Relaxed structures from a DFT study of these cases:
- the reaction O-H* + Si(nPr)(OMe)3 → O-Si(nPr)(OMe)2* + MeOH (Si(nPr)(OMe)3 = trimethoxy(propyl)silane) on amorphous SiO2 with 4.1 OH per nm²
- trimethoxy(propyl)silane adsorbed on amorphous SiO2 with 4.1 OH per nm²

They can include metastable forms and reference structures, such as a clean host or a free molecule. Learned potentials proposed many of the starting structures, and made any amorphous part.

A slab (C6H28O63Si30), relaxed in r2SCAN+rVV10 with the first 34 atoms held:
127
Lattice="12.0481 0 0 -0.1842 12.0409 0 0 0 32.5" pbc="T T F"
H 6.495 8.504 6
H 1.397 2.37 6.221
H 5.891 4.253 6.189
H 11.44 11.547 6.236
O 0.269 11.59 6.618
O 0.771 2.226 6.933
O 8.161 3.645 7.092
H 10.634 4.226 7.212
Si 6.606 3.958 7.436
Si 6.571 8.685 7.449
Si 0.771 0.764 7.654
O 7.192 10.182 7.744
H 2.94 4.14 7.884
Si 9.444 3.98 8.027
O 5.941 2.668 8.148
O 7.549 7.546 8.092
O 5.076 8.57 8.086
O 2.237 0.405 8.21
O 6.488 5.182 8.481
O 9.145 0.083 8.704
O 11.695 0.874 8.784
O 9.067 5.368 8.81
O 3.884 10.753 8.875
O 9.703 2.679 8.951
Si 7.654 6.183 8.968
Si 7.948 10.878 9
Si 3.326 0.06 9.346
Si 10.2 1.178 9.301
Si 4.285 9.267 9.312
O 8.806 9.659 9.647
O 2.968 8.441 9.835
O 6.863 11.426 10.101
O 5.329 9.28 10.562
O 2.308 11.819 10.685
Si 3.015 4.29 9.326
O 3.019 5.887 9.444
O 4.471 1.163 9.661
Si 5.366 2.514 9.668
O 4.381 3.743 9.992
O 1.802 3.585 10.141
O 7.325 6.415 10.538
Si 2.852 7.015 10.556
O 6.532 2.624 10.801
O 10.349 1.091 10.903
O 1.402 6.776 11.245
Si 9.194 9.474 11.218
O 11.726 3.266 11.548
O 10.676 10.005 11.515
O 4.136 7.021 11.561
Si 1.291 3.304 11.654
O 9.002 7.959 11.713
Si 7.105 11.489 11.706
O 9.042 3.176 11.784
Si 10.449 2.352 11.925
Si 4.964 8.39 11.903
O 7.962 0.86 12.032
Si 7.607 2.432 12.004
Si 7.661 7.077 11.969
Si 2.011 0.277 12.143
O 8.169 10.355 12.104
O 1.949 1.913 12.215
O 0.338 11.779 12.39
O 6.406 7.985 12.492
O 1.693 4.571 12.621
Si 1.176 6.121 12.716
O 5.862 11.328 12.732
O 3.973 9.248 12.842
Si 11.412 10.583 12.833
O 7.952 6.051 13.176
O 11.722 6.14 13.327
O 2.772 11.619 13.268
O 10.723 1.823 13.416
O 0.207 9.319 13.392
O 7.106 2.757 13.507
H 4.236 5.062 13.453
O 1.971 7.183 13.669
Si 3.374 10.265 13.945
O 10.362 11.243 13.898
H 2.727 3.17 14.407
C 4.662 5.206 14.448
Si 1.172 8.44 14.357
Si 5.95 11.284 14.382
Si 10.288 0.715 14.516
H 5.585 4.623 14.493
H 4.923 6.26 14.559
H 8.032 10.477 14.586
Si 8.276 6.448 14.734
O 8.716 0.957 14.803
Si 11.23 6.558 14.843
O 9.744 7.159 14.755
Si 7.358 1.862 14.866
O 2.289 9.482 14.872
O 7.133 10.283 14.879
O 4.572 10.665 14.937
O 6.194 0.739 14.959
H 7.089 8.336 15.155
H 4.135 2.646 15.282
C 3.253 3.297 15.356
O 7.168 7.4 15.394
O 0.191 7.712 15.426
C 3.691 4.758 15.531
H 2.807 5.404 15.526
O 8.39 5.086 15.624
O 11.151 5.261 15.803
O 11.06 0.905 15.902
H 9.31 4.895 15.883
H -0.012 0.984 15.982
H 7.545 3.711 16.055
H 11.918 4.699 16.058
O 7.228 2.789 16.162
O 1.616 1.146 16.382
H 4.154 4.894 16.514
Si 2.212 2.656 16.726
H 1.292 11.172 16.721
H 2.954 11.791 16.678
O 0.882 3.61 16.937
C 1.935 12.001 17.011
H 4.973 2.539 17.483
H 11.41 2.522 17.859
H 2.104 0.068 18.097
C 0.025 3.361 18.073
O 2.986 2.606 18.154
H 11.484 4.26 18.243
C 4.366 2.312 18.362
H 4.491 1.256 18.614
H 0.626 3.154 18.96
H 4.719 2.918 19.196

A slab (C6H28O63Si30), relaxed in r2SCAN+rVV10 with the first 34 atoms held:
127
Lattice="12.0481 0 0 -0.1842 12.0409 0 0 0 32.5" pbc="T T F"
H 6.495 8.504 6
H 1.397 2.37 6.221
H 5.891 4.253 6.189
H 11.44 11.547 6.236
O 0.269 11.59 6.618
O 0.771 2.226 6.933
O 8.161 3.645 7.092
H 10.634 4.226 7.212
Si 6.606 3.958 7.436
Si 6.571 8.685 7.449
Si 0.771 0.764 7.654
O 7.192 10.182 7.744
H 2.94 4.14 7.884
Si 9.444 3.98 8.027
O 5.941 2.668 8.148
O 7.549 7.546 8.092
O 5.076 8.57 8.086
O 2.237 0.405 8.21
O 6.488 5.182 8.481
O 9.145 0.083 8.704
O 11.695 0.874 8.784
O 9.067 5.368 8.81
O 3.884 10.753 8.875
O 9.703 2.679 8.951
Si 7.654 6.183 8.968
Si 7.948 10.878 9
Si 3.326 0.06 9.346
Si 10.2 1.178 9.301
Si 4.285 9.267 9.312
O 8.806 9.659 9.647
O 2.968 8.441 9.835
O 6.863 11.426 10.101
O 5.329 9.28 10.562
O 2.308 11.819 10.685
Si 3.017 4.292 9.329
O 3.004 5.888 9.455
O 4.469 1.166 9.662
Si 5.367 2.515 9.67
O 4.389 3.751 9.989
O 1.814 3.581 10.154
O 7.32 6.413 10.536
Si 2.843 7.018 10.566
O 6.53 2.619 10.811
O 10.359 1.095 10.902
Si 9.195 9.473 11.217
O 1.395 6.782 11.267
O 11.735 3.274 11.547
O 10.674 10.006 11.518
O 4.13 7.025 11.566
Si 1.301 3.308 11.667
O 9.004 7.955 11.704
Si 7.109 11.489 11.705
O 9.048 3.18 11.767
Si 10.457 2.362 11.917
Si 4.965 8.391 11.904
O 7.98 0.856 12.026
Si 7.621 2.427 12.001
Si 7.661 7.078 11.963
Si 2.012 0.279 12.141
O 8.166 10.349 12.104
O 1.955 1.914 12.226
O 0.339 11.782 12.39
O 6.408 7.987 12.487
O 1.695 4.576 12.635
Si 1.166 6.124 12.737
O 5.867 11.345 12.735
O 3.98 9.248 12.849
Si 11.413 10.586 12.834
O 7.945 6.052 13.171
O 2.777 11.616 13.259
O 10.723 1.837 13.41
O 11.718 6.132 13.367
O 0.21 9.323 13.393
O 7.143 2.745 13.514
H 5.571 4.591 13.717
H 4.101 5.568 13.691
O 1.962 7.188 13.69
Si 3.379 10.268 13.947
O 10.367 11.247 13.899
H 3.601 3.172 14.326
C 4.767 4.991 14.334
Si 1.168 8.451 14.371
Si 5.956 11.295 14.385
Si 10.318 0.724 14.512
H 8.038 10.487 14.595
Si 8.255 6.481 14.724
O 9.719 7.206 14.723
O 8.748 0.944 14.828
Si 7.394 1.859 14.879
Si 11.199 6.592 14.864
O 2.29 9.494 14.878
O 7.137 10.287 14.876
O 4.574 10.683 14.936
O 6.22 0.746 14.971
C 4.008 3.884 15.051
H 5.206 5.688 15.054
H 7.066 8.372 15.127
H 2.117 4.912 15.243
O 7.137 7.435 15.365
O 0.176 7.735 15.441
O 8.363 5.136 15.637
H 3.388 0.833 15.742
H 4.704 3.319 15.68
O 11.155 0.914 15.864
H 0.013 1.285 15.897
C 2.861 4.449 15.902
H 9.287 4.971 15.913
O 11.056 5.328 15.856
H 1.756 11.859 15.946
H 7.568 3.729 16.038
O 1.619 1.819 16.245
O 7.29 2.797 16.169
C 2.485 0.677 16.334
H 11.758 4.86 16.374
H 3.234 5.267 16.533
Si 2.003 3.242 16.994
H 2.756 0.483 17.373
O 0.557 3.91 17.403
H 4.731 2.156 17.94
H 11.25 2.418 17.936
H 4.639 3.906 18.223
O 2.82 2.889 18.354
C 11.711 3.312 18.358
C 4.235 2.935 18.524
H 10.941 4.047 18.588
H 0.207 3.061 19.269
H 4.447 2.776 19.58

A slab (C6H28O63Si30), relaxed in r2SCAN+rVV10 with the first 34 atoms held:
127
Lattice="12.0481 0 0 -0.1842 12.0409 0 0 0 32.5" pbc="T T F"
H 6.495 8.504 6
H 1.397 2.37 6.221
H 5.891 4.253 6.189
H 11.44 11.547 6.236
O 0.269 11.59 6.618
O 0.771 2.226 6.933
O 8.161 3.645 7.092
H 10.634 4.226 7.212
Si 6.606 3.958 7.436
Si 6.571 8.685 7.449
Si 0.771 0.764 7.654
O 7.192 10.182 7.744
H 2.94 4.14 7.884
Si 9.444 3.98 8.027
O 5.941 2.668 8.148
O 7.549 7.546 8.092
O 5.076 8.57 8.086
O 2.237 0.405 8.21
O 6.488 5.182 8.481
O 9.145 0.083 8.704
O 11.695 0.874 8.784
O 9.067 5.368 8.81
O 3.884 10.753 8.875
O 9.703 2.679 8.951
Si 7.654 6.183 8.968
Si 7.948 10.878 9
Si 3.326 0.06 9.346
Si 10.2 1.178 9.301
Si 4.285 9.267 9.312
O 8.806 9.659 9.647
O 2.968 8.441 9.835
O 6.863 11.426 10.101
O 5.329 9.28 10.562
O 2.308 11.819 10.685
Si 3.014 4.29 9.329
O 2.993 5.885 9.464
O 4.469 1.167 9.662
Si 5.367 2.516 9.67
O 4.387 3.751 9.988
O 1.811 3.569 10.147
O 7.318 6.413 10.536
Si 2.84 7.02 10.57
O 6.53 2.624 10.809
O 10.356 1.092 10.902
Si 9.195 9.471 11.217
O 1.393 6.797 11.275
O 11.733 3.269 11.549
O 10.679 9.996 11.514
O 4.128 7.025 11.571
Si 1.299 3.303 11.662
O 9 7.954 11.704
Si 7.11 11.489 11.706
O 9.05 3.178 11.773
Si 10.456 2.355 11.92
Si 4.962 8.393 11.905
O 7.975 0.859 12.024
Si 7.618 2.43 12.002
Si 7.656 7.079 11.963
Si 2.011 0.278 12.142
O 8.171 10.353 12.104
O 1.954 1.913 12.229
O 0.339 11.778 12.381
O 6.405 7.992 12.486
O 1.695 4.577 12.621
Si 1.168 6.124 12.741
O 5.868 11.341 12.735
O 3.973 9.252 12.846
Si 11.422 10.575 12.827
O 7.936 6.055 13.174
O 2.77 11.619 13.268
O 10.729 1.825 13.412
O 11.719 6.129 13.369
O 0.226 9.315 13.38
O 7.141 2.749 13.515
H 4.141 5.267 13.632
O 1.968 7.176 13.703
Si 3.377 10.268 13.949
O 10.38 11.233 13.898
H 5.721 4.667 14.125
Si 1.173 8.445 14.371
Si 5.956 11.298 14.386
Si 10.317 0.708 14.508
C 4.75 4.996 14.496
H 8.041 10.511 14.624
H 3.94 3.009 14.699
Si 8.245 6.501 14.724
O 9.713 7.219 14.713
O 8.743 0.922 14.807
Si 7.4 1.856 14.875
Si 11.19 6.599 14.86
O 2.292 9.49 14.882
O 7.137 10.293 14.881
O 4.576 10.68 14.935
O 6.218 0.751 14.968
H 2.026 4.528 15.042
H 4.901 5.899 15.093
H 7.073 8.405 15.119
C 4.077 3.904 15.317
O 7.13 7.465 15.353
O 0.17 7.74 15.438
O 8.345 5.164 15.649
H 3.431 0.802 15.856
O 11.123 0.9 15.878
H 0.013 1.169 15.946
C 2.718 4.351 15.873
H 9.27 4.995 15.918
O 11.03 5.342 15.856
H 7.586 3.731 16.029
H 4.739 3.602 16.136
O 7.339 2.791 16.166
H 1.889 11.734 16.17
O 1.621 1.675 16.418
H 11.715 4.832 16.355
H 2.823 5.318 16.383
C 2.574 0.602 16.5
Si 1.918 3.169 17.035
O 0.443 3.823 17.367
H 2.915 0.475 17.527
H 11.045 2.403 17.841
C 11.562 3.245 18.301
O 2.77 2.898 18.395
H 4.185 4.424 18.511
H 10.843 4.019 18.569
C 3.43 3.926 19.126
H 0.041 2.915 19.197
H 2.717 4.672 19.489
H 3.924 3.465 19.98

A slab (C6H28O63Si30), relaxed in r2SCAN+rVV10 with the first 34 atoms held:
127
Lattice="12.0481 0 0 -0.1842 12.0409 0 0 0 32.5" pbc="T T F"
H 6.495 8.504 6
H 1.397 2.37 6.221
H 5.891 4.253 6.189
H 11.44 11.547 6.236
O 0.269 11.59 6.618
O 0.771 2.226 6.933
O 8.161 3.645 7.092
H 10.634 4.226 7.212
Si 6.606 3.958 7.436
Si 6.571 8.685 7.449
Si 0.771 0.764 7.654
O 7.192 10.182 7.744
H 2.94 4.14 7.884
Si 9.444 3.98 8.027
O 5.941 2.668 8.148
O 7.549 7.546 8.092
O 5.076 8.57 8.086
O 2.237 0.405 8.21
O 6.488 5.182 8.481
O 9.145 0.083 8.704
O 11.695 0.874 8.784
O 9.067 5.368 8.81
O 3.884 10.753 8.875
O 9.703 2.679 8.951
Si 7.654 6.183 8.968
Si 7.948 10.878 9
Si 3.326 0.06 9.346
Si 10.2 1.178 9.301
Si 4.285 9.267 9.312
O 8.806 9.659 9.647
O 2.968 8.441 9.835
O 6.863 11.426 10.101
O 5.329 9.28 10.562
O 2.308 11.819 10.685
Si 3.008 4.294 9.328
O 3.009 5.89 9.46
O 4.472 1.164 9.661
Si 5.363 2.517 9.67
O 4.374 3.744 9.992
O 1.792 3.589 10.141
O 7.323 6.418 10.537
Si 2.844 7.02 10.571
O 6.525 2.634 10.81
O 10.343 1.088 10.902
Si 9.203 9.475 11.214
O 1.399 6.788 11.269
O 10.693 9.991 11.488
O 11.723 3.257 11.564
O 4.132 7.029 11.574
Si 1.29 3.31 11.658
O 9.001 7.963 11.715
Si 7.107 11.489 11.706
O 9.041 3.175 11.789
Si 10.444 2.345 11.927
Si 4.96 8.401 11.909
O 7.956 0.865 12.032
Si 7.603 2.436 12.011
Si 7.66 7.083 11.966
Si 2.013 0.287 12.139
O 8.187 10.367 12.103
O 1.962 1.922 12.209
O 0.332 11.801 12.363
O 6.404 7.989 12.493
O 1.678 4.578 12.622
Si 1.166 6.13 12.742
O 5.87 11.322 12.735
O 3.971 9.26 12.849
Si 11.448 10.568 12.795
O 7.95 6.047 13.167
H 4.067 4.659 13.336
O 11.707 6.163 13.344
O 0.282 9.328 13.327
O 2.765 11.629 13.269
O 10.71 1.798 13.418
O 7.116 2.76 13.521
O 1.969 7.181 13.696
O 10.382 11.198 13.865
H 5.69 5 13.953
Si 3.371 10.28 13.956
C 4.626 5.113 14.156
H 4.376 6.176 14.208
Si 1.188 8.457 14.364
Si 5.951 11.281 14.388
Si 10.277 0.65 14.473
H 8.015 10.415 14.54
H 0.605 2.994 14.738
Si 8.264 6.448 14.727
O 8.719 0.914 14.787
H 2.352 2.673 14.832
O 9.711 7.19 14.753
Si 7.372 1.849 14.87
Si 11.211 6.619 14.852
O 2.297 9.499 14.889
O 7.125 10.262 14.878
O 4.572 10.676 14.943
O 6.206 0.736 14.96
H 7.035 8.305 15.146
C 1.479 3.02 15.389
O 4.337 4.452 15.382
O 7.117 7.366 15.375
O 0.142 7.802 15.408
O 8.399 5.089 15.615
O 11.166 0.74 15.822
O 1.661 4.37 15.838
H 9.307 4.93 15.926
O 11.193 5.346 15.856
H 0.042 4.972 16.027
H 7.567 3.695 16.063
H 1.304 2.353 16.236
O 7.361 2.747 16.188
Si 3.15 4.825 16.432
H 10.862 1.326 16.517
O 2.931 6.43 16.601
H 4.934 7.039 16.688
H 3.704 8.309 16.852
H 4.824 2.43 17.034
C 3.957 7.282 17.116
H 3.218 1.873 17.453
C 4.057 2.48 17.81
C 3.606 3.938 17.99
H 4.009 7.201 18.205
H 4.429 4.508 18.442
H 2.778 3.998 18.707
H 4.904 0.835 18.947
C 4.598 1.873 19.098
H 5.471 2.429 19.448
H 3.848 1.893 19.892

A slab (C6H28O63Si30), relaxed in r2SCAN+rVV10 with the first 34 atoms held:
127
Lattice="12.0481 0 0 -0.1842 12.0409 0 0 0 32.5" pbc="T T F"
H 6.495 8.504 6
H 1.397 2.37 6.221
H 5.891 4.253 6.189
H 11.44 11.547 6.236
O 0.269 11.59 6.618
O 0.771 2.226 6.933
O 8.161 3.645 7.092
H 10.634 4.226 7.212
Si 6.606 3.958 7.436
Si 6.571 8.685 7.449
Si 0.771 0.764 7.654
O 7.192 10.182 7.744
H 2.94 4.14 7.884
Si 9.444 3.98 8.027
O 5.941 2.668 8.148
O 7.549 7.546 8.092
O 5.076 8.57 8.086
O 2.237 0.405 8.21
O 6.488 5.182 8.481
O 9.145 0.083 8.704
O 11.695 0.874 8.784
O 9.067 5.368 8.81
O 3.884 10.753 8.875
O 9.703 2.679 8.951
Si 7.654 6.183 8.968
Si 7.948 10.878 9
Si 3.326 0.06 9.346
Si 10.2 1.178 9.301
Si 4.285 9.267 9.312
O 8.806 9.659 9.647
O 2.968 8.441 9.835
O 6.863 11.426 10.101
O 5.329 9.28 10.562
O 2.308 11.819 10.685
Si 3.007 4.287 9.33
O 3.001 5.884 9.456
O 4.472 1.165 9.662
Si 5.366 2.517 9.67
O 4.378 3.745 9.991
O 1.8 3.576 10.154
O 7.331 6.414 10.54
Si 2.852 7.017 10.565
O 6.534 2.64 10.804
O 10.352 1.086 10.903
Si 9.208 9.475 11.211
O 1.408 6.782 11.272
O 10.703 9.983 11.48
O 11.734 3.248 11.588
O 4.144 7.023 11.559
Si 1.302 3.293 11.673
O 9.015 7.961 11.709
Si 7.111 11.487 11.705
O 9.053 3.169 11.801
Si 10.453 2.333 11.941
Si 4.969 8.395 11.905
O 7.958 0.865 12.021
Si 7.608 2.437 12.008
Si 7.672 7.085 11.966
Si 2.021 0.27 12.148
O 8.195 10.368 12.1
O 1.963 1.905 12.232
O 0.348 11.767 12.384
O 6.421 8.003 12.478
O 1.7 4.564 12.635
Si 1.184 6.114 12.737
O 5.873 11.318 12.734
Si 11.444 10.546 12.8
O 3.975 9.241 12.85
O 7.962 6.064 13.177
H 5.584 5.014 13.265
O 11.725 6.123 13.349
O 2.782 11.611 13.268
O 10.716 1.777 13.431
O 0.245 9.285 13.35
O 7.109 2.762 13.513
O 1.979 7.159 13.704
H 3.915 5.054 13.855
O 10.369 11.175 13.859
C 4.932 5.398 14.049
H 4.94 6.487 14.038
Si 3.381 10.261 13.958
Si 1.19 8.435 14.365
Si 5.949 11.289 14.388
Si 10.255 0.624 14.472
H 8.025 10.461 14.553
Si 8.25 6.474 14.74
O 8.692 0.889 14.752
Si 11.21 6.593 14.839
O 9.726 7.187 14.758
O 6.184 0.75 14.949
Si 7.365 1.853 14.861
O 2.289 9.489 14.883
O 7.135 10.287 14.882
O 4.579 10.663 14.944
H 2.944 3.498 14.964
H 7.083 8.393 15.129
H 0.573 2.806 15.215
O 5.42 4.923 15.3
O 7.149 7.454 15.364
O 0.176 7.735 15.425
H 2.007 4.834 15.579
O 8.359 5.136 15.654
O 11.104 0.674 15.846
C 2.391 3.836 15.843
O 11.128 5.305 15.838
H 11.857 4.678 15.885
H 9.269 4.931 15.92
C 1.238 2.873 16.082
H 7.461 3.701 16.066
O 7.417 2.733 16.187
H 1.604 1.862 16.27
H 10.816 1.278 16.533
O 3.972 6.729 16.501
Si 4.648 5.247 16.705
H 0.652 3.158 16.965
C 3.346 3.967 17.032
H 3.827 3.005 17.237
H 3.097 8.396 17.291
H 2.158 6.906 17.505
C 3.169 7.33 17.505
H 2.792 4.231 17.94
O 5.673 5.213 17.963
H 7.565 6.044 17.992
H 6.245 7.221 17.955
C 6.558 6.255 18.355
H 3.601 7.201 18.503
H 6.57 6.296 19.445

A slab (H12O60Si29), relaxed in r2SCAN+rVV10 with the first 34 atoms held:
101
Lattice="12.0481 0 0 -0.1842 12.0409 0 0 0 32.5" pbc="T T F"
H 6.495 8.504 6
H 1.397 2.37 6.221
H 5.891 4.253 6.189
H 11.44 11.547 6.236
O 0.269 11.59 6.618
O 0.771 2.226 6.933
O 8.161 3.645 7.092
H 10.634 4.226 7.212
Si 6.606 3.958 7.436
Si 6.571 8.685 7.449
Si 0.771 0.764 7.654
O 7.192 10.182 7.744
H 2.94 4.14 7.884
Si 9.444 3.98 8.027
O 5.941 2.668 8.148
O 7.549 7.546 8.092
O 5.076 8.57 8.086
O 2.237 0.405 8.21
O 6.488 5.182 8.481
O 9.145 0.083 8.704
O 11.695 0.874 8.784
O 9.067 5.368 8.81
O 3.884 10.753 8.875
O 9.703 2.679 8.951
Si 7.654 6.183 8.968
Si 7.948 10.878 9
Si 3.326 0.06 9.346
Si 10.2 1.178 9.301
Si 4.285 9.267 9.312
O 8.806 9.659 9.647
O 2.968 8.441 9.835
O 6.863 11.426 10.101
O 5.329 9.28 10.562
O 2.308 11.819 10.685
Si 3.017 4.295 9.329
O 3.016 5.892 9.453
O 4.471 1.165 9.66
Si 5.366 2.515 9.67
O 4.385 3.748 9.988
O 1.809 3.596 10.156
O 7.323 6.419 10.536
Si 2.854 7.018 10.567
O 6.529 2.624 10.81
O 10.351 1.095 10.902
Si 9.196 9.474 11.216
O 1.409 6.778 11.271
O 11.73 3.278 11.546
O 10.68 9.999 11.507
O 4.136 7.025 11.573
Si 1.298 3.308 11.668
O 9.001 7.961 11.715
Si 7.106 11.492 11.704
O 9.041 3.182 11.774
Si 10.451 2.366 11.911
Si 4.961 8.399 11.91
O 7.964 0.863 12.034
Si 7.608 2.436 12.01
Si 7.656 7.083 11.966
Si 2.012 0.278 12.143
O 8.178 10.363 12.104
O 1.947 1.913 12.217
O 0.336 11.78 12.378
O 6.407 7.997 12.49
O 1.69 4.567 12.65
Si 1.18 6.118 12.738
O 5.862 11.323 12.724
O 3.964 9.253 12.846
Si 11.426 10.574 12.819
O 7.942 6.051 13.17
O 11.715 6.135 13.343
O 2.767 11.619 13.268
O 10.725 1.833 13.402
O 0.223 9.309 13.37
O 7.131 2.76 13.521
O 1.965 7.17 13.709
O 10.371 11.226 13.892
Si 3.371 10.272 13.956
Si 1.173 8.448 14.367
Si 5.952 11.276 14.376
Si 10.302 0.707 14.473
H 8.012 10.406 14.468
Si 8.239 6.457 14.73
O 8.743 0.937 14.808
Si 11.198 6.596 14.833
O 9.707 7.178 14.759
O 6.224 0.728 14.946
Si 7.38 1.852 14.874
O 2.283 9.493 14.881
O 7.138 10.265 14.853
O 4.575 10.669 14.936
H 7.029 8.336 15.134
O 7.114 7.399 15.369
O 0.157 7.742 15.422
O 8.348 5.104 15.627
O 11.248 0.981 15.758
O 11.112 5.305 15.829
H 11.829 4.669 15.878
H 9.256 4.921 15.921
H 7.537 3.697 16.071
O 7.307 2.754 16.185
H 11.11 0.477 16.561

A slab (C5H24O62Si30), relaxed in r2SCAN+rVV10 with the first 34 atoms held:
121
Lattice="12.0481 0 0 -0.1842 12.0409 0 0 0 32.5" pbc="T T F"
H 6.495 8.504 6
H 1.397 2.37 6.221
H 5.891 4.253 6.189
H 11.44 11.547 6.236
O 0.269 11.59 6.618
O 0.771 2.226 6.933
O 8.161 3.645 7.092
H 10.634 4.226 7.212
Si 6.606 3.958 7.436
Si 6.571 8.685 7.449
Si 0.771 0.764 7.654
O 7.192 10.182 7.744
H 2.94 4.14 7.884
Si 9.444 3.98 8.027
O 5.941 2.668 8.148
O 7.549 7.546 8.092
O 5.076 8.57 8.086
O 2.237 0.405 8.21
O 6.488 5.182 8.481
O 9.145 0.083 8.704
O 11.695 0.874 8.784
O 9.067 5.368 8.81
O 3.884 10.753 8.875
O 9.703 2.679 8.951
Si 7.654 6.183 8.968
Si 7.948 10.878 9
Si 3.326 0.06 9.346
Si 10.2 1.178 9.301
Si 4.285 9.267 9.312
O 8.806 9.659 9.647
O 2.968 8.441 9.835
O 6.863 11.426 10.101
O 5.329 9.28 10.562
O 2.308 11.819 10.685
Si 3.019 4.295 9.329
O 3.008 5.89 9.465
O 4.469 1.166 9.661
Si 5.367 2.514 9.669
O 4.388 3.749 9.989
O 1.812 3.581 10.147
O 7.319 6.416 10.536
Si 2.847 7.021 10.575
O 6.531 2.617 10.809
O 10.355 1.097 10.901
Si 9.196 9.47 11.215
O 1.402 6.786 11.281
O 11.731 3.284 11.541
O 10.683 9.989 11.505
O 4.13 7.032 11.58
Si 1.299 3.31 11.66
O 8.999 7.956 11.71
Si 7.11 11.492 11.705
O 9.044 3.184 11.767
Si 10.454 2.37 11.907
Si 4.96 8.403 11.912
O 7.972 0.861 12.041
Si 7.614 2.434 12.006
Si 7.654 7.08 11.966
Si 2.008 0.274 12.142
O 8.178 10.359 12.102
O 1.94 1.911 12.218
O 0.335 11.772 12.38
O 6.406 7.997 12.489
O 1.705 4.569 12.634
Si 1.18 6.118 12.749
O 5.866 11.332 12.727
Si 11.422 10.565 12.82
O 3.971 9.264 12.851
O 7.94 6.052 13.172
O 2.765 11.627 13.273
O 10.731 1.835 13.397
O 11.726 6.11 13.371
O 0.217 9.307 13.383
O 7.137 2.765 13.516
O 1.968 7.173 13.715
O 10.355 11.229 13.871
Si 3.37 10.278 13.962
Si 1.17 8.445 14.382
Si 5.958 11.286 14.378
Si 10.319 0.701 14.47
H 8.023 10.417 14.5
H 1.655 2.421 14.73
Si 8.253 6.472 14.727
O 9.72 7.191 14.74
O 8.776 0.985 14.845
Si 7.394 1.871 14.875
Si 11.202 6.576 14.864
O 2.283 9.497 14.885
O 7.14 10.273 14.859
O 4.575 10.69 14.939
O 6.248 0.736 14.954
H 7.043 8.35 15.133
H 2.143 3.985 15.414
O 7.125 7.412 15.366
O 0.164 7.732 15.438
O 8.369 5.123 15.633
C 1.767 2.992 15.653
O 11.273 0.841 15.751
H 9.291 4.978 15.922
O 11.077 5.315 15.868
H 7.549 3.733 16.044
H 11.716 4.572 15.985
O 7.291 2.795 16.172
H 2.479 2.484 16.306
O 0.498 3.142 16.311
Si 11.761 1.828 16.949
H 9.711 3.098 17.316
H 9.076 0.737 17.776
O 0.773 0.92 17.781
C 10.351 2.471 17.945
C 9.5 1.357 18.572
H 10.741 3.135 18.727
H 1.886 2.368 18.798
H 7.709 2.533 18.84
C 1.423 1.388 18.956
H 2.2 0.672 19.216
H 10.138 0.694 19.166
C 8.375 1.908 19.437
H 0.718 1.463 19.789
H 7.781 1.103 19.875
H 8.772 2.515 20.254

A slab (C5H24O62Si30), relaxed in r2SCAN+rVV10 with the first 34 atoms held:
121
Lattice="12.0481 0 0 -0.1842 12.0409 0 0 0 32.5" pbc="T T F"
H 6.495 8.504 6
H 1.397 2.37 6.221
H 5.891 4.253 6.189
H 11.44 11.547 6.236
O 0.269 11.59 6.618
O 0.771 2.226 6.933
O 8.161 3.645 7.092
H 10.634 4.226 7.212
Si 6.606 3.958 7.436
Si 6.571 8.685 7.449
Si 0.771 0.764 7.654
O 7.192 10.182 7.744
H 2.94 4.14 7.884
Si 9.444 3.98 8.027
O 5.941 2.668 8.148
O 7.549 7.546 8.092
O 5.076 8.57 8.086
O 2.237 0.405 8.21
O 6.488 5.182 8.481
O 9.145 0.083 8.704
O 11.695 0.874 8.784
O 9.067 5.368 8.81
O 3.884 10.753 8.875
O 9.703 2.679 8.951
Si 7.654 6.183 8.968
Si 7.948 10.878 9
Si 3.326 0.06 9.346
Si 10.2 1.178 9.301
Si 4.285 9.267 9.312
O 8.806 9.659 9.647
O 2.968 8.441 9.835
O 6.863 11.426 10.101
O 5.329 9.28 10.562
O 2.308 11.819 10.685
Si 3.018 4.294 9.329
O 3.007 5.89 9.465
O 4.469 1.166 9.661
Si 5.367 2.515 9.67
O 4.388 3.749 9.988
O 1.813 3.58 10.15
O 7.319 6.416 10.536
Si 2.847 7.021 10.575
O 6.527 2.618 10.813
O 10.354 1.096 10.9
Si 9.195 9.469 11.215
O 1.403 6.788 11.281
O 11.73 3.284 11.54
O 10.685 9.984 11.501
O 4.13 7.031 11.58
Si 1.297 3.31 11.662
O 8.999 7.955 11.709
Si 7.111 11.492 11.706
O 9.042 3.185 11.762
Si 10.452 2.37 11.904
Si 4.962 8.401 11.911
O 7.973 0.862 12.038
Si 7.614 2.435 12.008
Si 7.655 7.078 11.966
Si 2.005 0.276 12.139
O 8.179 10.359 12.102
O 1.94 1.912 12.222
O 0.331 11.776 12.371
O 6.407 7.996 12.489
O 1.701 4.569 12.636
Si 1.178 6.117 12.748
O 5.868 11.334 12.73
Si 11.426 10.564 12.813
O 3.974 9.264 12.851
O 7.941 6.05 13.172
O 2.756 11.624 13.275
O 10.723 1.834 13.393
O 11.724 6.121 13.366
O 0.234 9.312 13.373
O 7.147 2.762 13.522
O 1.972 7.168 13.715
O 10.363 11.221 13.871
Si 3.371 10.277 13.958
Si 1.174 8.443 14.376
Si 5.957 11.291 14.383
Si 10.323 0.696 14.465
H 8.025 10.436 14.545
Si 8.252 6.473 14.728
O 9.717 7.198 14.739
O 8.777 0.962 14.838
Si 7.406 1.866 14.879
H 1.931 2.439 14.861
Si 11.199 6.581 14.861
O 2.289 9.491 14.886
O 7.131 10.272 14.868
O 4.57 10.698 14.939
O 6.248 0.741 14.959
H 7.042 8.35 15.133
H 2.139 4.112 15.412
O 7.122 7.412 15.362
O 0.161 7.743 15.431
O 8.373 5.126 15.635
O 11.281 0.84 15.74
C 1.855 3.107 15.722
H 9.296 4.983 15.923
O 11.082 5.321 15.862
H 11.717 4.567 15.951
H 7.574 3.727 16.053
O 7.327 2.786 16.18
O 0.506 3.155 16.21
H 2.53 2.771 16.511
H 0.869 11.302 16.588
H 2.569 0.175 16.779
Si 11.845 1.831 16.915
C 1.463 11.904 17.279
H 9.854 3.123 17.42
O 0.917 0.997 17.733
H 9.176 0.736 17.752
C 10.487 2.436 17.994
H 1.724 11.297 18.145
C 9.615 1.311 18.572
H 10.921 3.034 18.803
H 7.842 2.502 18.899
H 10.245 0.615 19.135
C 8.504 1.845 19.466
H 7.901 1.034 19.877
H 8.915 2.415 20.302
